Relaxed structures: Pm-3m RbMnF3(111) on P63/mmc MoTe2(0001)

2 cells of RbMnF3(111) on 6 of MoTe2(0001), with [1-10] along [10-10]; the film is strained by +3.4% and +3.4% in the plane and −1.8% along its normal. The learned potential PET-MAD placed the film on the substrate, for up to three pairs of terminations. DFT then relaxed up to 6 Å on each side of the interface, with the rest of the substrate held and the rest of the film rigid, and the same atoms of each slab alone.

The interface (48 F, 16 Mn, 24 Mo, 16 Rb and 48 Te atoms), relaxed in r2SCAN+rVV10:
152
Lattice="-5.3187 3.0708 0 -5.3187 -9.2123 0 0 0 60.48" pbc="T T F"
Te -8.87 -5.118 7.585
Te -5.324 -5.118 7.585
Te -7.097 -2.047 7.585
Te -3.551 -2.047 7.585
Te -5.324 1.024 7.585
Te -1.778 1.024 7.585
Mo -5.326 -7.164 9.375
Mo -7.099 -4.094 9.375
Mo -3.553 -4.094 9.375
Mo -5.326 -1.023 9.375
Mo -1.78 -1.023 9.375
Mo -3.553 2.048 9.375
Te -8.87 -5.118 11.168
Te -5.325 -5.118 11.168
Te -7.098 -2.047 11.168
Te -3.552 -2.047 11.168
Te -5.325 1.024 11.168
Te -1.779 1.024 11.168
Te -5.319 -7.165 14.646
Te -7.092 -4.094 14.646
Te -3.546 -4.094 14.646
Te -5.319 -1.024 14.646
Te -1.773 -1.024 14.646
Te -3.546 2.047 14.646
Mo -8.865 -5.118 16.442
Mo -5.319 -5.118 16.442
Mo -7.092 -2.047 16.442
Mo -3.546 -2.047 16.442
Mo -5.319 1.024 16.442
Mo -1.773 1.024 16.442
Te -5.319 -7.165 18.237
Te -7.092 -4.094 18.237
Te -3.546 -4.094 18.237
Te -5.319 -1.024 18.237
Te -1.773 -1.024 18.237
Te -3.546 2.047 18.237
Te -8.865 -5.118 21.766
Te -5.319 -5.118 21.766
Te -7.092 -2.047 21.766
Te -3.546 -2.047 21.766
Te -5.319 1.024 21.766
Te -1.773 1.024 21.766
Mo -5.319 -7.165 23.561
Mo -7.092 -4.094 23.561
Mo -3.546 -4.094 23.561
Mo -5.319 -1.024 23.561
Mo -1.773 -1.024 23.561
Mo -3.546 2.047 23.561
Te -8.865 -5.118 25.357
Te -5.319 -5.118 25.357
Te -7.092 -2.047 25.357
Te -3.546 -2.047 25.357
Te -5.319 1.024 25.357
Te -1.773 1.024 25.357
Te -8.837 -7.151 28.885
Te -5.299 -7.156 28.896
Te -7.056 -4.084 28.877
Te -3.518 -4.081 28.886
Te -5.299 -1.014 28.896
Te -1.737 -1.014 28.877
Mo -8.824 -5.096 30.675
Mo -5.287 -5.101 30.685
Mo -7.081 -2.053 30.686
Mo -3.505 -2.025 30.674
Mo -5.287 1.04 30.684
Mo -1.762 1.018 30.686
Te -5.308 -7.173 32.46
Te -8.838 -7.123 32.467
Te -7.047 -4.097 32.48
Te -3.519 -4.052 32.467
Te -5.308 -1.031 32.46
Te -1.728 -1.026 32.48
F -3.49 -6.023 34.66
F -3.488 0.117 34.661
Mn -4.4 -7.392 35.605
Mn -4.399 -1.252 35.605
F -5.303 -8.945 36.504
F -5.304 -2.803 36.504
Rb -7.976 -7.447 36.605
Rb -2.654 -4.379 36.605
F -5.403 -6.026 36.749
F -5.4 0.117 36.749
F -8.044 -4.544 36.784
F -2.725 -1.476 36.784
Mn -6.213 -4.394 37.771
Mn -0.894 -1.323 37.771
F -7.071 -5.911 39.05
F -4.429 -4.361 38.951
F -7.07 -2.839 38.954
F -1.751 -2.841 39.05
F -1.753 0.232 38.953
F -4.43 1.781 38.952
Rb -4.454 -7.493 39.055
Rb -4.454 -1.352 39.056
Mn -7.983 -7.469 40.162
Mn -2.664 -4.398 40.162
F -6.213 -7.477 41.355
F -8.873 -5.941 41.355
F -3.554 -5.941 41.355
Rb -6.213 -4.406 41.355
F -3.554 -2.87 41.355
F -6.213 -1.335 41.355
Rb -0.895 -1.335 41.355
F -3.554 0.2 41.355
Mn -4.441 -7.477 42.545
Mn -4.441 -1.335 42.545
F -5.327 -9.012 43.735
Rb -7.986 -7.477 43.735
F -5.327 -5.941 43.735
F -7.986 -4.406 43.735
Rb -2.668 -4.406 43.735
F -5.327 -2.87 43.735
F -2.668 -1.335 43.735
F -5.327 0.2 43.735
Mn -6.213 -4.406 44.926
Mn -0.895 -1.335 44.926
Rb -4.441 -7.477 46.116
F -7.1 -5.941 46.116
F -4.441 -4.406 46.116
F -7.1 -2.871 46.116
F -1.781 -2.87 46.116
Rb -4.441 -1.335 46.116
F -1.781 0.2 46.116
F -4.441 1.736 46.116
Mn -7.986 -7.477 47.307
Mn -2.668 -4.406 47.307
Rb -6.226 -4.423 48.349
Rb -0.906 -1.352 48.35
F -6.239 -7.491 48.387
F -8.875 -5.971 48.388
F -3.564 -5.955 48.444
F -3.556 -2.899 48.39
F -6.239 -1.351 48.388
F -3.563 0.186 48.444
Mn -4.438 -7.469 49.499
Mn -4.438 -1.327 49.499
F -5.279 -8.924 50.609
F -5.277 -2.783 50.611
F -5.432 -6 50.673
F -7.99 -4.523 50.671
F -2.667 -1.454 50.674
F -5.429 0.14 50.672
Rb -8.015 -7.516 50.81
Rb -2.695 -4.448 50.812
Mn -6.135 -4.266 51.684
Mn -0.819 -1.193 51.683
F -4.661 -4.585 52.845
F -7.15 -3.148 52.841
F -1.83 -0.069 52.841
F -4.665 1.558 52.843
Rb -4.377 -7.349 52.988
Rb -4.374 -1.204 52.987

The strained slab of Pm-3m RbMnF3(111) alone (48 F, 16 Mn and 16 Rb atoms), relaxed in r2SCAN+rVV10:
80
Lattice="-5.3187 3.0708 0 -5.3187 -9.2123 0 0 0 32" pbc="T T F"
F -3.647 -6.119 6.683
F -3.647 0.022 6.683
Mn -4.374 -7.379 7.832
Mn -4.374 -1.237 7.832
F -5.26 -8.912 8.73
Rb -7.991 -7.497 8.688
Rb -2.671 -4.428 8.688
F -5.26 -2.771 8.731
F -5.366 -5.993 8.969
F -7.997 -4.477 8.968
F -2.678 -1.407 8.968
F -5.365 0.149 8.969
Mn -6.184 -4.371 9.988
Mn -0.865 -1.3 9.989
F -4.407 -4.342 11.149
F -7.048 -2.818 11.148
F -1.729 0.253 11.148
F -4.407 1.8 11.149
Rb -4.433 -7.48 11.249
F -7.061 -5.893 11.232
F -1.743 -2.822 11.232
Rb -4.433 -1.338 11.249
Mn -7.956 -7.441 12.346
Mn -2.637 -4.371 12.346
F -6.187 -7.448 13.538
F -8.846 -5.913 13.538
F -3.527 -5.913 13.538
Rb -6.187 -4.378 13.538
F -3.527 -2.842 13.538
F -6.187 -1.307 13.538
Rb -0.868 -1.307 13.538
F -3.527 0.229 13.538
Mn -4.414 -7.448 14.729
Mn -4.414 -1.307 14.729
F -5.3 -8.984 15.919
Rb -7.96 -7.448 15.919
F -5.3 -5.913 15.919
F -7.96 -4.378 15.919
Rb -2.641 -4.378 15.919
F -5.3 -2.842 15.919
F -2.641 -1.307 15.919
F -5.3 0.229 15.919
Mn -6.187 -4.378 17.11
Mn -0.868 -1.307 17.11
Rb -4.414 -7.448 18.3
F -7.073 -5.913 18.3
F -4.414 -4.378 18.3
F -7.073 -2.842 18.3
F -1.754 -2.842 18.3
Rb -4.414 -1.307 18.3
F -1.754 0.229 18.3
F -4.414 1.764 18.3
Mn -7.96 -7.448 19.491
Mn -2.641 -4.378 19.491
Rb -6.199 -4.394 20.533
Rb -0.879 -1.323 20.534
F -6.212 -7.463 20.571
F -8.848 -5.942 20.572
F -3.537 -5.927 20.628
F -3.529 -2.871 20.574
F -6.212 -1.322 20.571
F -3.536 0.214 20.628
Mn -4.411 -7.441 21.682
Mn -4.411 -1.299 21.683
F -5.252 -8.896 22.793
F -5.25 -2.754 22.794
F -5.405 -5.971 22.857
F -7.963 -4.494 22.855
F -2.64 -1.425 22.857
F -5.402 0.168 22.856
Rb -7.988 -7.487 22.994
Rb -2.668 -4.419 22.996
Mn -6.108 -4.237 23.867
Mn -0.792 -1.164 23.867
F -4.634 -4.557 25.029
F -7.123 -3.12 25.025
F -1.803 -0.041 25.025
F -4.638 1.587 25.027
Rb -4.35 -7.321 25.171
Rb -4.347 -1.175 25.171

The interface (48 F, 16 Mn, 24 Mo, 16 Rb and 48 Te atoms), relaxed in r2SCAN+rVV10:
152
Lattice="-5.3187 3.0708 0 -5.3187 -9.2123 0 0 0 60.48" pbc="T T F"
Te -8.87 -5.118 7.131
Te -5.324 -5.118 7.131
Te -7.097 -2.047 7.131
Te -3.551 -2.047 7.131
Te -5.324 1.024 7.131
Te -1.778 1.024 7.131
Mo -5.326 -7.164 8.92
Mo -7.099 -4.094 8.92
Mo -3.553 -4.094 8.92
Mo -5.326 -1.023 8.92
Mo -1.78 -1.023 8.92
Mo -3.553 2.048 8.92
Te -8.87 -5.118 10.714
Te -5.325 -5.118 10.714
Te -7.098 -2.047 10.714
Te -3.552 -2.047 10.714
Te -5.325 1.024 10.714
Te -1.779 1.024 10.714
Te -5.319 -7.165 14.192
Te -7.092 -4.094 14.192
Te -3.546 -4.094 14.192
Te -5.319 -1.024 14.192
Te -1.773 -1.024 14.192
Te -3.546 2.047 14.192
Mo -8.865 -5.118 15.987
Mo -5.319 -5.118 15.987
Mo -7.092 -2.047 15.987
Mo -3.546 -2.047 15.987
Mo -5.319 1.024 15.987
Mo -1.773 1.024 15.987
Te -5.319 -7.165 17.783
Te -7.092 -4.094 17.783
Te -3.546 -4.094 17.783
Te -5.319 -1.024 17.783
Te -1.773 -1.024 17.783
Te -3.546 2.047 17.783
Te -8.865 -5.118 21.312
Te -5.319 -5.118 21.312
Te -7.092 -2.047 21.312
Te -3.546 -2.047 21.312
Te -5.319 1.024 21.312
Te -1.773 1.024 21.312
Mo -5.319 -7.165 23.107
Mo -7.092 -4.094 23.107
Mo -3.546 -4.094 23.107
Mo -5.319 -1.024 23.107
Mo -1.773 -1.024 23.107
Mo -3.546 2.047 23.107
Te -8.865 -5.118 24.902
Te -5.319 -5.118 24.902
Te -7.092 -2.047 24.902
Te -3.546 -2.047 24.902
Te -5.319 1.024 24.902
Te -1.773 1.024 24.902
Te -5.29 -7.151 28.399
Te -8.835 -7.147 28.383
Te -7.065 -4.083 28.393
Te -3.522 -4.087 28.383
Te -5.295 -1.012 28.389
Te -1.746 -1.008 28.383
Mo -7.073 -8.174 30.182
Mo -8.832 -5.11 30.189
Mo -5.289 -5.097 30.189
Mo -7.075 -2.035 30.183
Mo -3.514 -2.044 30.174
Mo -5.285 1.047 30.175
Te -5.28 -1.002 31.948
Te -8.843 -7.151 31.99
Te -5.287 -7.146 31.968
Te -7.065 -4.086 31.981
Te -3.522 -4.075 31.989
Te -1.748 -1.023 31.959
F -8.984 -3.426 35.056
Rb -6.563 -2.113 35.12
Rb -1.312 0.709 35.115
F -6.501 -5.57 35.154
F -3.812 -0.562 35.162
F -6.415 0.847 35.181
Mn -4.829 -5.431 36.205
Mn -4.777 0.737 36.284
F -5.551 -3.744 37.244
Rb -8.249 -5.213 37.251
Rb -2.955 -2.233 37.277
F -5.5 2.415 37.349
F -8.273 -2.111 37.394
F -2.946 0.951 37.385
F -5.526 -6.919 37.467
F -5.597 -0.738 37.482
Mn -6.484 -8.393 38.581
Mn -6.502 -2.262 38.573
F -7.353 -6.847 39.746
Rb -4.703 -5.309 39.728
F -7.369 -3.815 39.683
F -4.712 -2.293 39.733
F -2.06 -0.73 39.696
F -10.038 -5.342 39.766
F -7.368 -0.731 39.759
Rb -4.692 0.856 39.757
Mn -8.256 -5.324 40.902
Mn -2.937 -2.253 40.902
Rb -6.483 -8.395 42.092
F -9.142 -6.859 42.092
F -6.483 -5.324 42.092
F -9.142 -3.788 42.092
F -3.824 -3.788 42.092
Rb -6.483 -2.253 42.092
F -3.824 -0.718 42.092
F -6.483 0.818 42.092
Mn -4.71 -5.324 43.282
Mn -4.71 0.818 43.282
F -5.596 -6.859 44.473
Rb -8.256 -5.324 44.473
F -5.596 -3.788 44.473
F -8.256 -2.253 44.473
Rb -2.937 -2.253 44.473
F -5.596 -0.718 44.473
F -2.937 0.818 44.473
F -5.596 2.353 44.473
Mn -6.483 -8.395 45.663
Mn -6.483 -2.253 45.663
F -7.369 -6.859 46.854
F -10.029 -5.324 46.854
Rb -4.71 -5.324 46.854
F -7.369 -3.788 46.854
F -4.71 -2.253 46.854
F -7.369 -0.718 46.854
F -2.051 -0.718 46.854
Rb -4.71 0.818 46.854
Mn -8.256 -5.324 48.044
Mn -2.937 -2.253 48.044
Rb -6.474 -8.373 49.058
F -9.117 -6.817 49.09
F -3.798 -3.747 49.09
Rb -6.474 -2.231 49.058
F -6.475 -5.372 49.177
F -9.188 -3.807 49.179
F -3.87 -0.737 49.178
F -6.476 0.769 49.176
Mn -4.698 -5.299 50.23
Mn -4.699 0.841 50.232
F -5.552 -3.831 51.272
F -8.324 -2.239 51.275
F -3.004 0.83 51.277
F -5.552 2.311 51.272
F -5.724 -7.071 51.593
Rb -8.251 -5.297 51.64
Rb -2.932 -2.227 51.64
F -5.724 -0.93 51.592
Mn -6.589 -2.433 52.304
Mn -1.27 0.637 52.305
F -7.215 -3.545 53.572
F -1.903 -0.473 53.573

The strained slab of Pm-3m RbMnF3(111) alone (48 F, 16 Mn and 16 Rb atoms), relaxed in r2SCAN+rVV10:
80
Lattice="-5.3187 3.0708 0 -5.3187 -9.2123 0 0 0 32" pbc="T T F"
Rb -6.473 -2.018 6.641
Rb -1.29 0.704 6.62
F -8.872 -3.303 6.7
F -3.796 -0.538 6.796
F -6.361 0.905 6.815
F -6.449 -5.627 6.878
Mn -4.762 -5.408 7.896
Mn -4.734 0.765 7.948
Rb -8.199 -5.181 8.912
F -5.514 -3.674 8.877
Rb -2.902 -2.193 8.946
F -2.875 0.974 8.994
F -5.446 2.467 8.97
F -8.233 -2.046 9.052
F -5.569 -0.697 9.134
F -5.42 -6.889 9.177
Mn -6.429 -8.37 10.225
Mn -6.457 -2.235 10.22
F -7.327 -3.792 11.329
F -2.01 -0.716 11.334
F -7.319 -6.847 11.399
F -9.996 -5.356 11.435
Rb -4.644 -5.286 11.4
F -4.665 -2.27 11.374
F -7.31 -0.707 11.428
Rb -4.646 0.867 11.41
Mn -8.208 -5.312 12.55
Mn -2.889 -2.241 12.55
Rb -6.435 -8.383 13.741
F -9.094 -6.848 13.741
F -6.435 -5.312 13.741
F -9.094 -3.777 13.741
F -3.776 -3.777 13.741
Rb -6.435 -2.241 13.741
F -3.776 -0.706 13.741
F -6.435 0.829 13.741
Mn -4.662 -5.312 14.931
Mn -4.662 0.829 14.931
F -5.548 -6.848 16.122
Rb -8.208 -5.312 16.122
F -5.548 -3.777 16.122
F -8.208 -2.241 16.122
Rb -2.889 -2.241 16.122
F -5.548 -0.706 16.122
F -2.889 0.829 16.122
F -5.548 2.365 16.122
Mn -6.435 -8.383 17.312
Mn -6.435 -2.241 17.312
F -7.321 -6.848 18.502
F -9.981 -5.312 18.502
Rb -4.662 -5.312 18.502
F -7.321 -3.777 18.502
F -4.662 -2.241 18.502
F -7.321 -0.706 18.502
F -2.003 -0.706 18.502
Rb -4.662 0.829 18.502
Mn -8.208 -5.312 19.693
Mn -2.889 -2.241 19.693
Rb -6.426 -8.361 20.707
F -9.069 -6.805 20.739
F -3.75 -3.735 20.739
Rb -6.426 -2.22 20.706
F -6.427 -5.361 20.825
F -9.14 -3.796 20.827
F -3.822 -0.725 20.826
F -6.428 0.781 20.825
Mn -4.65 -5.288 21.879
Mn -4.651 0.853 21.88
F -5.504 -3.819 22.921
F -8.276 -2.228 22.923
F -2.957 0.841 22.925
F -5.504 2.323 22.921
F -5.677 -7.059 23.241
F -5.676 -0.918 23.241
Rb -8.203 -5.286 23.288
Rb -2.884 -2.215 23.288
Mn -6.541 -2.421 23.952
Mn -1.222 0.648 23.953
F -7.167 -3.533 25.221
F -1.855 -0.461 25.222
